Relaxed structures from a DFT study of interstitial O in amorphous In-Ga-Zn oxide (In:Ga:Zn = 3:1:2)

They can include metastable forms and reference structures, such as a clean host or a free molecule. Learned potentials proposed many of the starting structures, and made any amorphous part.

A periodic cell (Ga12In36O97Zn24), relaxed in r2SCAN:
169
Lattice="13.0442 0 0 0 13.0442 0 0 0 13.0442" pbc="T T T"
O 11.784 10 0.065
O 3.29 0.095 0.176
O 8.936 9.66 0.202
O 5.875 1.486 0.426
In 2.231 11.319 0.493
O 8.882 1.71 0.592
O 1.26 8.082 0.688
Ga 12.147 1.417 0.803
In 7.527 0.166 0.931
O 0.865 1.777 0.889
O 9.629 4.259 0.989
O 8.236 6.903 1.032
In 10.278 11.226 1.031
O 6.337 4.447 1.129
O 3.642 5.693 1.247
O 11.754 12.738 1.208
Ga 7.971 8.65 1.384
O 6.129 9.017 1.446
O 3.431 2.476 1.498
Zn 5.248 7.098 1.649
O 4.205 11.268 1.573
In 10.069 6.125 1.824
In 12.784 9.09 1.776
In 4.486 0.541 1.897
Ga 9.483 2.732 2.015
Zn 4.438 4.055 1.989
O 8.718 12.006 2.131
In 2.218 6.989 2.187
O 11.312 2.331 2.293
O 1.185 11.021 2.303
O 11.222 7.751 2.484
O 6.33 0.168 2.799
In 1.864 1.921 2.763
O 11.343 10.392 2.761
O 3.843 8.114 2.877
In 4.728 9.972 3.027
O 8.496 9.105 3.087
In 12.457 12.109 3.069
In 7.167 4.754 3.175
O 8.255 2.866 3.315
O 11.49 5.182 3.28
O 0.873 3.604 3.414
O 0.818 8.108 3.448
Ga 12.071 3.496 3.542
O 5.893 6.54 3.458
O 5.435 3.529 3.563
O 8.712 6.07 3.651
O 0.76 0.468 3.799
O 3.397 0.662 3.779
O 2.72 5.737 3.851
In 7.895 11.354 3.862
Zn 2.265 12.049 3.917
Zn 10.304 9.217 3.955
In 6.653 1.779 4.122
In 12.284 6.874 4.178
In 7.145 8.008 4.282
O 6.285 10.161 4.343
O 3.388 10.544 4.531
Zn 1.829 9.284 4.701
Ga 1.727 4.525 4.785
O 11.417 12.666 4.753
In 4.076 6.999 4.871
O 7.74 0.146 5.01
O 11.936 2.928 5.302
O 11.477 8.416 5.345
O 9.216 10.479 5.287
Zn 4.869 4.009 5.364
O 2.908 3.379 5.555
O 7.317 4.317 5.633
Zn 8.771 5.639 5.576
In 12.671 1.012 5.654
O 0.386 5.539 5.683
O 1.023 10.826 5.731
O 5.489 2.11 5.876
O 2.564 8.018 5.937
O 5.426 8.264 5.894
In 3.454 1.385 6.044
O 8.649 0.466 6.137
O 8.022 7.552 6.069
In 4.63 10.218 6.289
O 4.776 5.624 6.431
In 10.334 12.022 6.368
O 1.477 0.665 6.53
Zn 12.016 4.409 6.576
Zn 12.698 9.67 6.565
O 10.426 5.638 6.659
O 3.772 12.227 6.78
Zn 1.256 6.969 6.871
In 8.243 9.53 6.989
Ga 1.898 11.928 6.98
Zn 11.005 7.482 7.082
In 6.981 2.985 7.235
O 6.433 10.875 7.197
O 11.329 0.665 7.343
In 6.323 6.939 7.412
Zn 7.513 12.461 7.402
O 12.84 8.022 7.639
O 11.797 11.003 7.624
Zn 10.375 2.161 7.819
O 9.079 11.33 7.95
O 6.568 0.943 8.149
O 8.879 3.25 8.144
Zn 3.896 5.338 8.133
O 9.79 8.543 8.092
O 3.673 1.624 8.246
Ga 9.77 4.962 8.343
O 8.041 5.94 8.328
O 11.464 3.796 8.378
O 2.218 6.436 8.444
O 4.02 9.763 8.392
Zn 4.664 13.042 8.42
O 7.14 8.601 8.634
O 1.382 11.741 8.706
Zn 12.559 12.581 8.742
O 5.983 4 8.791
Zn 3.296 8.018 8.899
O 4.96 6.872 9.131
O 3.009 4.004 9.195
In 10.515 10.272 9.164
In 5.889 10.328 9.255
O 0.069 1.288 9.352
In 1.96 2.017 9.415
Ga 8.664 7.572 9.446
O 10.197 6.323 9.613
Zn 0.139 8.111 9.553
In 7.628 0.825 9.923
Zn 7.206 4.988 9.918
In 4.653 2.959 9.978
O 7.306 11.825 9.961
O 1.896 8.816 10.143
O 4.42 11.967 10.075
In 1.645 5.306 10.202
In 2.563 10.824 10.178
In 12.152 2.826 10.309
O 11.357 12.024 10.351
O 9.45 1.512 10.493
O 12.952 6.391 10.481
O 11.902 9.277 10.46
O 9.155 9.236 10.565
O 0.991 3.427 10.847
Zn 5.873 7.544 10.768
O 6.092 1.712 10.927
O 7.631 6.686 10.853
O 3.27 1.633 11.053
Ga 11.292 5.92 11.063
O 10.889 4.148 11.19
O 6.142 9.467 11.208
Ga 10.458 0.206 11.386
O 2.791 6.4 11.546
Zn 12.609 10.826 11.463
In 7.959 10.705 11.587
O 7.58 4.018 11.72
O 1.248 11.575 11.713
In 4.835 0.222 11.753
O 4.731 4.005 11.888
Zn 2.143 8.196 12.005
O 11.439 1.617 12.145
In 10.536 8.65 12.06
In 9.432 3.129 12.168
O 3.279 9.883 12.28
O 9.295 12.222 12.373
Ga 4.122 5.632 12.484
O 10.815 6.736 12.639
Zn 7.348 5.872 12.731
O 5.5 6.86 12.654
O 6.379 11.887 12.701
Zn 2.397 1.904 12.763
Ga 6.196 3.186 12.755
In 5.188 10.13 12.97

A periodic cell (Ga12In36O97Zn24), relaxed in HSE06:
169
Lattice="13.0442 0 0 0 13.0442 0 0 0 13.0442" pbc="T T T"
O 11.766 9.992 0.068
O 3.298 0.098 0.19
O 8.928 9.643 0.198
O 5.869 1.504 0.407
In 2.254 11.318 0.501
O 8.88 1.699 0.599
O 1.26 8.085 0.701
Ga 12.129 1.409 0.803
In 7.505 0.18 0.946
O 0.846 1.768 0.888
O 9.638 4.251 0.978
O 8.247 6.895 1.04
In 10.261 11.217 1.028
O 6.318 4.469 1.129
O 11.717 12.74 1.227
O 3.644 5.718 1.254
Ga 7.974 8.641 1.394
O 6.133 9.02 1.439
O 3.413 2.489 1.508
O 4.224 11.277 1.578
Zn 5.254 7.11 1.653
In 10.068 6.104 1.84
In 12.763 9.065 1.761
In 4.484 0.578 1.899
Ga 9.484 2.734 2.01
Zn 4.41 4.071 2.017
O 8.663 11.953 2.099
In 2.228 7.013 2.196
O 11.31 2.341 2.289
O 1.197 11.04 2.295
O 11.225 7.729 2.477
O 11.341 10.377 2.743
O 6.32 0.241 2.788
In 1.844 1.901 2.75
O 3.85 8.125 2.893
In 4.721 9.983 3.027
In 7.163 4.767 3.128
O 8.491 9.069 3.103
In 12.455 12.088 3.055
O 8.247 2.885 3.294
O 11.545 5.184 3.255
O 0.891 3.573 3.445
O 0.815 8.113 3.437
Ga 12.087 3.492 3.54
O 5.917 6.565 3.466
O 5.45 3.556 3.567
O 8.744 5.983 3.639
O 0.734 0.461 3.775
O 3.374 0.67 3.754
O 2.722 5.746 3.845
Zn 10.308 9.195 3.95
In 7.921 11.351 3.874
Zn 2.271 12.053 3.896
In 6.671 1.81 4.135
In 12.303 6.871 4.165
In 7.095 8.064 4.307
O 6.29 10.188 4.314
O 3.401 10.551 4.538
Zn 1.842 9.283 4.708
Ga 1.752 4.523 4.786
O 11.442 12.613 4.761
O 7.83 0.179 4.931
In 4.072 7.002 4.879
O 11.931 2.908 5.291
O 11.486 8.389 5.335
O 9.214 10.466 5.294
Zn 4.938 4.025 5.39
In 12.67 0.993 5.628
O 2.943 3.409 5.58
Zn 8.732 5.613 5.568
O 7.288 4.267 5.664
O 0.395 5.526 5.674
O 1.042 10.803 5.76
O 5.494 2.088 5.878
O 2.549 7.99 5.925
O 5.41 8.291 5.883
O 8.63 0.396 6.112
In 3.449 1.415 6.055
O 7.996 7.556 6.057
In 4.634 10.242 6.294
O 4.791 5.657 6.443
In 10.345 12.007 6.374
O 1.484 0.657 6.481
Zn 12.009 4.405 6.555
O 10.409 5.625 6.649
Zn 12.706 9.665 6.588
O 3.776 12.239 6.782
Zn 1.246 6.955 6.88
In 8.258 9.523 7
Ga 1.907 11.938 6.977
Zn 11.002 7.471 7.071
O 6.443 10.859 7.193
O 11.341 0.657 7.318
In 6.978 2.959 7.269
In 6.318 6.964 7.415
Zn 7.522 12.438 7.421
O 12.834 8.013 7.647
O 11.79 10.995 7.634
Zn 10.4 2.171 7.781
O 9.095 11.313 7.951
O 8.888 3.242 8.128
Zn 3.898 5.359 8.145
O 9.791 8.534 8.095
O 6.59 0.93 8.159
O 3.647 1.632 8.253
Ga 9.763 4.952 8.326
O 8.029 5.942 8.32
Zn 4.644 0.01 8.43
O 11.465 3.793 8.369
O 4.039 9.774 8.38
O 2.218 6.447 8.457
O 7.147 8.603 8.632
O 1.391 11.759 8.703
Zn 12.562 12.596 8.745
O 5.985 3.974 8.811
Zn 3.297 8.036 8.9
O 4.966 6.894 9.129
O 3.017 4.02 9.215
In 10.521 10.263 9.166
O 0.074 1.319 9.344
In 5.891 10.323 9.254
In 1.958 2.047 9.432
Ga 8.666 7.559 9.437
O 10.183 6.297 9.607
Zn 0.14 8.113 9.565
Zn 7.206 4.986 9.913
In 7.599 0.801 9.952
In 4.64 2.97 9.999
O 7.306 11.806 9.955
O 4.402 11.97 10.088
In 1.649 5.325 10.211
O 1.907 8.839 10.15
In 2.55 10.844 10.184
In 12.154 2.841 10.303
O 11.36 12.032 10.347
O 9.405 1.495 10.527
O 12.943 6.38 10.469
O 11.898 9.283 10.464
O 9.161 9.238 10.562
O 0.978 3.456 10.827
O 7.632 6.683 10.845
Zn 5.886 7.558 10.774
O 6.051 1.687 10.903
O 3.25 1.646 11.062
Ga 11.285 5.91 11.053
O 10.881 4.135 11.193
O 6.143 9.485 11.21
Ga 10.449 0.202 11.384
Zn 12.595 10.836 11.476
O 2.785 6.401 11.564
In 7.963 10.699 11.586
O 7.575 4.004 11.73
O 1.256 11.546 11.733
In 4.813 0.228 11.757
O 4.726 4.016 11.897
Zn 2.163 8.21 12.018
O 11.435 1.606 12.14
In 10.53 8.652 12.053
In 9.424 3.117 12.169
O 3.302 9.887 12.31
O 9.31 12.192 12.361
Ga 4.123 5.642 12.495
O 10.813 6.746 12.613
O 5.503 6.859 12.648
Zn 7.357 5.886 12.723
O 6.381 11.908 12.691
Zn 2.393 1.906 12.78
Ga 6.185 3.208 12.771
In 5.207 10.153 12.978

A periodic cell (Ga12In36O97Zn24, charge -1, net moment 1 μB), relaxed in r2SCAN:
169
Lattice="13.0442 0 0 0 13.0442 0 0 0 13.0442" pbc="T T T"
O 11.699 9.986 0.163
O 8.936 9.671 0.297
O 8.892 1.708 0.698
O 1.096 7.829 0.687
In 2.166 11.34 0.66
In 7.501 0.187 0.901
Ga 12.05 1.441 0.935
O 0.689 2.094 0.881
O 8.27 6.94 1.057
In 4.348 0.675 1.181
O 9.557 4.235 1.166
O 3.643 5.677 1.232
In 10.285 11.306 1.153
O 3.365 2.594 1.275
O 6.277 4.359 1.288
O 6.097 8.943 1.438
O 4.205 11.137 1.367
O 11.84 12.745 1.382
Ga 7.947 8.67 1.462
Zn 5.26 7.026 1.682
In 12.726 9.017 1.818
In 10.027 6.107 1.95
O 2.516 12.999 1.953
Zn 4.392 4.065 2.084
Ga 9.33 2.703 2.214
In 2.173 6.91 2.208
O 8.636 12.045 2.168
O 0.992 10.644 2.289
O 5.983 0.427 2.352
O 11.194 2.326 2.433
O 11.139 7.765 2.594
In 1.864 1.84 2.68
O 3.794 8.074 2.881
In 4.679 9.951 2.924
O 11.266 10.435 2.869
O 8.454 9.153 3.177
O 11.553 5.186 3.286
In 12.606 11.994 3.256
O 7.996 2.723 3.42
O 0.905 3.491 3.537
In 7.119 4.676 3.475
O 5.883 6.52 3.503
O 0.786 8.002 3.475
Ga 12.086 3.49 3.587
O 5.255 3.597 3.743
O 8.707 6.062 3.709
O 2.725 5.647 3.869
In 7.849 11.339 3.901
Zn 2.748 12.416 3.858
O 0.821 0.46 3.973
Zn 10.275 9.207 3.994
In 6.046 1.602 4.067
O 3.612 1.112 4.186
In 12.262 6.862 4.269
In 7.067 8.037 4.338
O 6.183 10.136 4.308
O 3.345 10.645 4.396
Zn 1.788 9.373 4.535
O 7.113 13.023 4.821
Ga 1.705 4.502 4.875
In 4.038 6.979 4.876
O 11.389 12.671 4.869
O 11.896 2.988 5.362
O 11.419 8.43 5.403
O 9.163 10.662 5.443
Zn 4.727 3.995 5.565
In 12.617 1.08 5.706
O 7.379 4.579 5.734
O 0.372 5.568 5.735
Zn 8.866 5.846 5.654
O 0.869 10.746 5.696
O 2.528 8.101 5.843
O 5.427 8.236 5.876
O 2.78 3.535 5.973
O 5.48 2.189 6.13
O 8.072 7.72 6.091
In 3.33 1.489 6.238
In 4.578 10.187 6.188
O 4.764 5.679 6.485
Zn 12.619 9.64 6.592
In 10.341 12.107 6.552
Zn 6.857 12.78 6.635
O 1.327 0.67 6.742
Zn 12.059 4.394 6.689
O 10.506 5.699 6.737
O 3.572 12.127 6.667
Zn 1.305 7.021 6.867
Ga 1.698 11.872 6.882
In 8.213 9.711 7.081
In 7.155 3.123 7.21
Zn 10.989 7.55 7.167
O 6.357 11.019 7.187
O 7.915 1.128 7.403
In 6.351 6.958 7.401
O 11.27 0.767 7.453
O 12.852 8.014 7.684
O 11.85 11.051 7.717
O 9.792 8.683 8.129
Zn 10.268 2.165 8.247
Zn 3.997 5.26 8.227
O 4.051 9.613 8.191
O 9.097 11.553 8.212
O 8.104 6.093 8.335
O 3.624 1.426 8.382
O 8.895 3.514 8.423
Ga 9.883 5.077 8.436
O 2.259 6.352 8.416
O 11.555 3.839 8.518
O 7.141 8.674 8.621
Zn 3.709 12.574 8.552
O 5.979 4.053 8.761
O 1.572 11.808 8.761
Zn 12.614 12.644 8.808
Zn 3.288 7.983 8.862
O 4.983 6.869 9.136
In 5.794 10.238 9.203
In 8.034 0.305 9.271
O 3.063 3.891 9.289
In 10.571 10.313 9.273
In 1.979 1.991 9.548
Ga 8.668 7.64 9.459
O 0.083 1.306 9.554
Zn 0.098 8.066 9.599
O 10.278 6.452 9.668
Zn 7.327 4.938 9.865
O 6.223 1.293 9.965
In 4.795 2.803 9.954
O 1.876 8.718 10.144
O 4.307 11.621 10.056
O 7.07 11.748 10.13
O 9.618 1.333 10.182
In 1.702 5.278 10.194
O 11.463 12.004 10.425
In 12.178 2.865 10.467
O 12.997 6.323 10.523
In 2.405 10.719 10.461
O 9.157 9.24 10.624
O 11.902 9.231 10.563
O 7.671 6.684 10.838
Zn 5.863 7.46 10.775
O 1.057 3.435 11.096
Ga 11.322 5.949 11.132
O 3.26 1.652 11.228
O 6.098 9.377 11.194
O 10.865 4.183 11.271
In 5.473 12.966 11.297
Ga 10.475 0.199 11.371
O 2.853 6.339 11.534
Zn 12.545 10.793 11.628
In 7.952 10.63 11.673
O 4.844 3.99 11.802
O 7.655 4.056 11.772
O 1.152 11.596 11.895
Zn 2.056 8.052 12.065
O 11.317 1.65 12.242
In 10.482 8.631 12.167
O 3.115 9.729 12.347
In 9.471 3.17 12.356
O 9.341 12.205 12.375
Ga 4.173 5.569 12.484
O 3.7 12.797 12.45
Zn 2.102 2.458 12.636
Zn 7.46 5.96 12.694
O 10.819 6.718 12.71
O 5.562 6.775 12.671
Ga 6.258 3.307 12.833
O 6.48 11.717 12.791
O 6.047 1.474 12.858
In 5.095 10.008 12.894

A periodic cell (Ga12In36O97Zn24, charge -1, net moment 1 μB), relaxed in HSE06:
169
Lattice="13.0442 0 0 0 13.0442 0 0 0 13.0442" pbc="T T T"
O 11.685 9.977 0.16
O 8.922 9.663 0.286
O 8.875 1.721 0.701
O 1.121 7.84 0.705
In 2.183 11.334 0.667
In 7.482 0.202 0.914
Ga 12.026 1.438 0.928
O 0.671 2.065 0.889
O 8.295 6.937 1.063
In 10.26 11.294 1.138
In 4.342 0.728 1.162
O 9.582 4.234 1.189
O 3.669 5.704 1.244
O 3.339 2.61 1.287
O 6.274 4.345 1.307
O 6.103 8.933 1.438
O 4.209 11.115 1.365
O 11.786 12.75 1.372
Ga 7.952 8.662 1.466
Zn 5.281 7.018 1.698
In 12.732 9.018 1.806
O 2.546 12.998 1.939
In 10.027 6.098 1.987
Zn 4.393 4.068 2.09
O 8.602 12.022 2.147
Ga 9.327 2.699 2.224
In 2.194 6.93 2.22
O 0.961 10.666 2.248
O 5.961 0.483 2.337
O 11.191 2.329 2.431
O 11.163 7.751 2.585
In 1.853 1.817 2.68
O 11.248 10.43 2.845
O 3.808 8.075 2.912
In 4.67 9.949 2.928
O 8.454 9.129 3.183
In 12.573 11.994 3.217
O 11.596 5.19 3.278
O 7.993 2.718 3.42
O 0.918 3.473 3.537
In 7.121 4.669 3.493
O 5.91 6.532 3.525
O 0.795 8.016 3.47
Ga 12.101 3.487 3.575
O 8.735 5.996 3.715
O 5.261 3.6 3.752
O 0.791 0.439 3.934
O 2.722 5.657 3.87
In 7.862 11.342 3.903
Zn 2.743 12.415 3.855
Zn 10.29 9.174 3.966
In 6.054 1.618 4.068
O 3.569 1.119 4.201
In 12.292 6.862 4.257
O 6.19 10.149 4.281
In 7.033 8.081 4.353
O 3.355 10.641 4.406
Zn 1.808 9.347 4.585
O 7.098 13.021 4.791
Ga 1.71 4.497 4.865
In 4.037 6.973 4.893
O 11.397 12.632 4.87
O 11.908 2.961 5.34
O 11.426 8.406 5.393
O 9.142 10.681 5.455
Zn 4.734 3.995 5.577
In 12.608 1.053 5.682
O 7.373 4.539 5.735
O 0.368 5.548 5.725
Zn 8.829 5.843 5.669
O 0.895 10.708 5.738
O 2.517 8.046 5.86
O 5.404 8.262 5.874
O 2.784 3.544 5.97
O 5.473 2.175 6.127
O 8.043 7.734 6.084
In 3.311 1.5 6.241
In 4.588 10.213 6.2
O 4.782 5.69 6.493
Zn 12.618 9.626 6.609
In 10.355 12.091 6.558
Zn 6.845 12.794 6.605
O 1.317 0.644 6.701
Zn 12.032 4.372 6.663
O 10.492 5.687 6.734
O 3.576 12.125 6.681
Zn 1.287 6.979 6.89
Ga 1.708 11.863 6.892
In 8.219 9.725 7.091
In 7.137 3.117 7.223
Zn 10.984 7.538 7.161
O 6.364 11.028 7.185
O 11.266 0.759 7.428
O 7.89 1.129 7.412
In 6.338 6.997 7.407
O 12.844 7.999 7.692
O 11.846 11.044 7.723
O 9.791 8.685 8.125
Zn 10.252 2.15 8.25
Zn 4.013 5.271 8.248
O 4.071 9.621 8.188
O 9.106 11.544 8.21
O 8.089 6.106 8.313
O 3.582 1.438 8.381
O 8.872 3.519 8.428
Ga 9.878 5.063 8.423
O 2.267 6.352 8.44
O 11.531 3.82 8.508
O 7.144 8.694 8.618
Zn 3.68 12.591 8.569
O 5.972 4.033 8.777
O 1.582 11.812 8.771
Zn 12.614 12.663 8.81
Zn 3.289 7.995 8.856
O 4.992 6.889 9.135
In 5.796 10.251 9.202
In 8.014 0.298 9.261
O 3.071 3.902 9.321
In 10.575 10.313 9.272
Ga 8.673 7.639 9.439
O 0.091 1.34 9.54
In 1.981 2.021 9.578
O 10.268 6.433 9.649
Zn 0.104 8.071 9.609
Zn 7.34 4.933 9.846
O 6.195 1.28 9.958
In 4.788 2.804 9.984
O 9.615 1.291 10.137
O 4.308 11.624 10.06
O 7.074 11.747 10.127
In 1.716 5.292 10.213
O 1.885 8.732 10.153
O 11.474 12.01 10.425
In 12.176 2.881 10.455
O 12.996 6.31 10.501
In 2.417 10.721 10.471
O 9.161 9.25 10.619
O 11.898 9.241 10.558
O 7.682 6.684 10.813
Zn 5.884 7.476 10.775
O 1.041 3.454 11.096
Ga 11.321 5.95 11.111
O 3.246 1.662 11.245
O 6.105 9.396 11.194
O 10.87 4.181 11.273
In 5.487 12.958 11.295
Ga 10.467 0.198 11.356
O 2.857 6.329 11.564
Zn 12.539 10.802 11.637
In 7.955 10.634 11.668
O 4.865 3.997 11.814
O 7.68 4.063 11.793
O 1.17 11.563 11.911
Zn 2.087 8.061 12.078
O 11.293 1.655 12.232
In 10.48 8.639 12.152
O 3.149 9.736 12.342
In 9.491 3.2 12.392
O 9.349 12.192 12.358
O 3.71 12.844 12.435
Ga 4.197 5.574 12.497
Zn 2.073 2.472 12.645
Zn 7.491 5.986 12.674
O 10.817 6.734 12.671
O 5.586 6.772 12.662
O 6.054 1.486 12.849
Ga 6.279 3.318 12.841
O 6.485 11.73 12.784
In 5.117 10.007 12.902

A periodic cell (Ga12In36O97Zn24, charge -1, net moment 1 μB), relaxed in HSE06:
169
Lattice="13.0442 0 0 0 13.0442 0 0 0 13.0442" pbc="T T T"
O 11.777 9.985 0.059
O 3.361 0.064 0.177
O 8.948 9.633 0.193
O 5.904 1.469 0.359
In 2.257 11.323 0.508
O 8.88 1.708 0.564
O 1.247 8.012 0.71
Ga 12.157 1.397 0.768
In 7.549 0.157 0.911
O 0.886 1.727 0.874
O 9.676 4.236 0.942
O 8.283 6.883 0.984
In 10.278 11.207 1.037
O 6.354 4.41 1.204
O 11.735 12.737 1.221
O 3.682 5.659 1.265
Ga 7.984 8.614 1.374
O 6.133 8.96 1.412
O 3.456 2.439 1.542
O 4.219 11.242 1.586
Zn 5.311 7.023 1.653
In 10.087 6.1 1.811
In 12.779 9.057 1.76
In 4.523 0.534 1.907
Ga 9.498 2.727 1.978
Zn 4.491 4.011 2.048
O 8.7 11.967 2.117
O 11.337 2.339 2.241
In 2.249 6.959 2.193
O 1.187 11.042 2.294
O 11.234 7.739 2.465
O 6.362 0.208 2.778
In 1.863 1.856 2.764
O 11.371 10.386 2.751
O 3.876 8.058 2.889
In 4.711 9.928 3.011
O 8.515 9.024 3.068
In 12.427 12.118 3.083
O 11.616 5.198 3.182
O 8.299 2.781 3.312
In 7.213 4.684 3.265
O 0.925 3.565 3.393
O 0.837 8.083 3.433
Ga 12.12 3.499 3.467
O 5.964 6.52 3.48
O 5.503 3.462 3.621
O 8.821 5.932 3.606
O 0.716 0.459 3.805
O 3.378 0.608 3.763
O 2.741 5.706 3.858
Zn 10.288 9.232 3.946
In 7.87 11.455 3.891
Zn 2.252 12.008 3.896
In 6.784 1.661 4.241
In 12.295 6.879 4.151
O 6.304 10.162 4.25
In 7.089 8.093 4.272
O 3.388 10.495 4.523
Zn 1.827 9.244 4.708
Ga 1.738 4.495 4.778
O 11.345 12.716 4.752
In 4.097 6.954 4.877
O 7.834 0.046 5.18
O 11.945 2.954 5.22
O 9.232 10.498 5.245
O 11.496 8.415 5.312
Zn 4.856 3.941 5.382
O 2.908 3.334 5.555
O 7.469 4.321 5.639
Zn 8.827 5.741 5.559
In 12.594 1.049 5.667
O 0.408 5.518 5.673
O 0.984 10.796 5.692
O 5.542 2.096 5.936
O 2.585 7.984 5.93
O 5.413 8.266 5.862
O 8.029 7.623 6.008
In 3.441 1.354 6.088
In 4.566 10.187 6.303
O 4.833 5.597 6.416
In 10.239 12.121 6.359
O 1.396 0.649 6.499
Zn 12 4.378 6.532
Zn 12.637 9.716 6.561
O 10.491 5.706 6.656
O 3.647 12.189 6.74
Zn 1.258 6.96 6.875
In 8.224 9.619 6.948
Zn 7.237 12.626 6.942
Ga 1.792 11.92 6.953
Zn 11.016 7.568 7.073
O 6.397 10.836 7.099
In 7.077 3.083 7.243
O 11.199 0.778 7.318
In 6.349 7.01 7.39
O 8.32 1.357 7.645
O 12.865 8.067 7.627
O 11.729 11.086 7.583
O 8.983 11.461 7.864
Zn 10.115 2.186 8.035
O 9.782 8.646 8.049
O 6.131 0.523 8.176
O 3.535 1.576 8.243
Zn 3.997 5.327 8.169
O 11.427 3.759 8.326
O 8.086 6.098 8.264
Ga 9.875 5.113 8.358
O 2.264 6.417 8.422
O 4.048 9.772 8.38
O 8.807 3.608 8.529
Zn 4.36 12.895 8.494
O 7.148 8.667 8.606
O 1.334 11.689 8.694
Zn 12.52 12.626 8.725
O 5.988 3.994 8.772
Zn 3.316 8.027 8.882
O 4.99 6.906 9.093
In 10.444 10.368 9.131
In 5.924 10.373 9.224
O 3.099 4.014 9.263
O 0.072 1.3 9.363
Ga 8.662 7.644 9.41
In 1.951 2.077 9.473
In 7.614 0.7 9.636
O 10.27 6.449 9.605
Zn 0.118 8.15 9.555
Zn 7.377 4.916 9.816
In 4.716 2.915 9.999
O 7.329 11.74 10.016
In 1.69 5.343 10.178
O 1.912 8.792 10.156
In 2.495 10.801 10.214
O 4.327 11.881 10.179
In 12.125 2.841 10.258
O 11.317 12.052 10.334
O 9.393 1.478 10.449
O 11.872 9.341 10.41
O 12.985 6.407 10.463
O 9.156 9.264 10.546
O 6.148 1.609 10.79
O 0.941 3.498 10.757
O 7.673 6.661 10.787
Zn 5.914 7.524 10.751
O 3.284 1.63 11.064
O 10.869 4.167 11.137
Ga 11.33 5.935 11.057
O 6.12 9.449 11.2
Ga 10.393 0.219 11.372
Zn 12.562 10.866 11.462
O 2.817 6.361 11.58
In 7.942 10.676 11.634
In 4.905 0.213 11.735
O 7.586 4.017 11.74
O 1.232 11.545 11.751
O 4.755 3.946 11.925
Zn 2.161 8.156 12.034
In 10.543 8.666 12.013
O 11.42 1.616 12.12
In 9.426 3.101 12.113
O 3.255 9.833 12.362
O 9.308 12.194 12.393
Ga 4.155 5.579 12.5
O 5.545 6.785 12.627
O 10.858 6.771 12.608
Zn 7.415 5.881 12.66
O 6.377 11.853 12.736
Zn 2.476 1.855 12.809
Ga 6.236 3.208 12.817
In 5.181 10.103 12.964
